Relaxed crystal structures

Zr6SnSi2 (P-62m), relaxed in r2SCAN:
{"group": "P-62m", "cell": {"a": 7.512, "c": 3.87}, "sites": [["Zr", "3f", 0.4091, 0, 0], ["Zr", "3g", 0.7263, 0, 0.5], ["Sn", "1a", 0, 0, 0], ["Si", "2d", "1/3", "2/3", 0.5]]}

Zr6SnSi2 (P-6), relaxed in r2SCAN:
{"group": "P-6", "cell": {"a": 7.541, "c": 3.812}, "sites": [["Zr", "3j", 0.6075, 0.0171, 0], ["Zr", "3k", 0.2545, 0.0079, 0.5], ["Si", "1a", 0, 0, 0], ["Sn", "1d", "1/3", "2/3", 0.5], ["Si", "1f", "2/3", "1/3", 0.5]]}

Zr6SnSi2 (Immm), relaxed in r2SCAN:
{"group": "Immm", "cell": {"a": 8.622, "b": 8.52, "c": 10.146}, "sites": [["Zr", "8n", 0.2916, 0.2005, 0], ["Zr", "8m", 0.2968, 0, 0.3229], ["Zr", "8l", 0, 0.2081, 0.2465], ["Si", "4j", 0.5, 0, 0.1209], ["Si", "4g", 0, 0.3536, 0], ["Sn", "2c", 0.5, 0.5, 0], ["Sn", "2a", 0, 0, 0]]}

Zr6SnSi2 (P21/m), relaxed in r2SCAN:
{"group": "P2_1/m", "cell": {"a": 7.557, "b": 3.811, "c": 13.065, "beta": 89.59}, "sites": [["Zr", "2e", 0.1376, 0.25, 0.7965], ["Zr", "2e", 0.4992, 0.25, 0.9103], ["Zr", "2e", 0.631, 0.25, 0.5433], ["Zr", "2e", 0.8611, 0.75, 0.9281], ["Zr", "2e", 0.4435, 0.75, 0.7136], ["Zr", "2e", 0.9703, 0.75, 0.6034], ["Sn", "2e", 0.7654, 0.25, 0.7488], ["Si", "2e", 0.7604, 0.25, 0.0703], ["Si", "2e", 0.2458, 0.25, 0.5905]]}

Zr6SnSi2 (I4/mcm), relaxed in r2SCAN:
{"group": "I4/mcm", "cell": {"a": 6.719, "c": 16.381}, "sites": [["Zr", "8h", 0.1585, 0.6585, 0], ["Zr", "16l", 0.347, 0.847, 0.1603], ["Sn", "4a", 0, 0, 0.25], ["Si", "8f", 0, 0, 0.0781]]}

Zr6SnSi2 (P4/ncc), relaxed in r2SCAN:
{"group": "P4/ncc", "origin": 2, "cell": {"a": 6.747, "c": 16.272}, "sites": [["Zr", "8f", 0.0973, -0.0973, 0.25], ["Zr", "16g", -0.0992, 0.0894, 0.0807], ["Sn", "4c", 0.25, 0.25, 0.165], ["Si", "4c", 0.25, 0.25, 0.9967], ["Si", "4c", 0.25, 0.25, 0.3373]]}

Zr6SnSi2 (P-62m), relaxed in r2SCAN:
{"group": "P-62m", "cell": {"a": 7.528, "c": 7.653}, "sites": [["Zr", "6i", 0.6002, 0, 0.2388], ["Zr", "3f", 0.2574, 0, 0], ["Zr", "3g", 0.2428, 0, 0.5], ["Si", "2e", 0, 0, 0.2434], ["Si", "2c", "1/3", "2/3", 0], ["Sn", "2d", "1/3", "2/3", 0.5]]}

Zr6SnSi2 (P4/mbm), relaxed in r2SCAN:
{"group": "P4/mbm", "cell": {"a": 6.724, "c": 32.688}, "sites": [["Zr", "4g", 0.1497, 0.6497, 0], ["Zr", "8k", 0.3514, 0.8514, 0.0888], ["Zr", "8k", 0.1535, 0.6535, 0.1789], ["Zr", "8k", 0.3419, 0.8419, 0.2586], ["Zr", "8k", 0.1575, 0.6575, 0.3396], ["Zr", "8k", 0.3422, 0.8422, 0.4196], ["Zr", "4h", 0.1578, 0.6578, 0.5], ["Sn", "4e", 0, 0, 0.0448], ["Sn", "4e", 0, 0, 0.1346], ["Si", "4e", 0, 0, 0.2202], ["Si", "4e", 0, 0, 0.2993], ["Si", "4e", 0, 0, 0.3796], ["Si", "4e", 0, 0, 0.4599]]}

Zr6SnSi2 (Pnnm), relaxed in r2SCAN:
{"group": "Pnnm", "cell": {"a": 12.685, "b": 15.785, "c": 3.861}, "sites": [["Zr", "4g", 0.1621, 0.021, 0], ["Zr", "4g", 0.1091, 0.2521, 0], ["Zr", "4g", 0.5866, 0.0744, 0], ["Zr", "4g", 0.4716, 0.4011, 0], ["Zr", "4g", 0.8044, 0.197, 0], ["Zr", "4g", 0.8802, 0.4227, 0], ["Sn", "4g", 0.4374, 0.2136, 0], ["Si", "4g", 0.2395, 0.4157, 0], ["Si", "4g", 0.6826, 0.3529, 0]]}

Zr6SnSi2 (Pnma), relaxed in r2SCAN:
{"group": "Pnma", "cell": {"a": 22, "b": 3.866, "c": 8.875}, "sites": [["Zr", "4c", 0.0144, 0.25, 0.6695], ["Zr", "4c", 0.3559, 0.25, 0.6719], ["Zr", "4c", 0.6751, 0.25, 0.6609], ["Zr", "4c", 0.0439, 0.25, 0.064], ["Zr", "4c", 0.3845, 0.25, 0.0635], ["Zr", "4c", 0.7024, 0.25, 0.0698], ["Sn", "4c", 0.2486, 0.25, 0.1351], ["Si", "4c", 0.5773, 0.25, 0.1355], ["Si", "4c", 0.9164, 0.25, 0.1335]]}

Zr6SnSi2 (P-62c), relaxed in r2SCAN:
{"group": "P-62c", "cell": {"a": 7.532, "c": 7.651}, "sites": [["Zr", "6g", 0.6003, 0, 0], ["Zr", "6h", 0.2548, 0.0094, 0.25], ["Si", "2a", 0, 0, 0], ["Sn", "2c", "1/3", "2/3", 0.25], ["Si", "2d", "2/3", "1/3", 0.25]]}
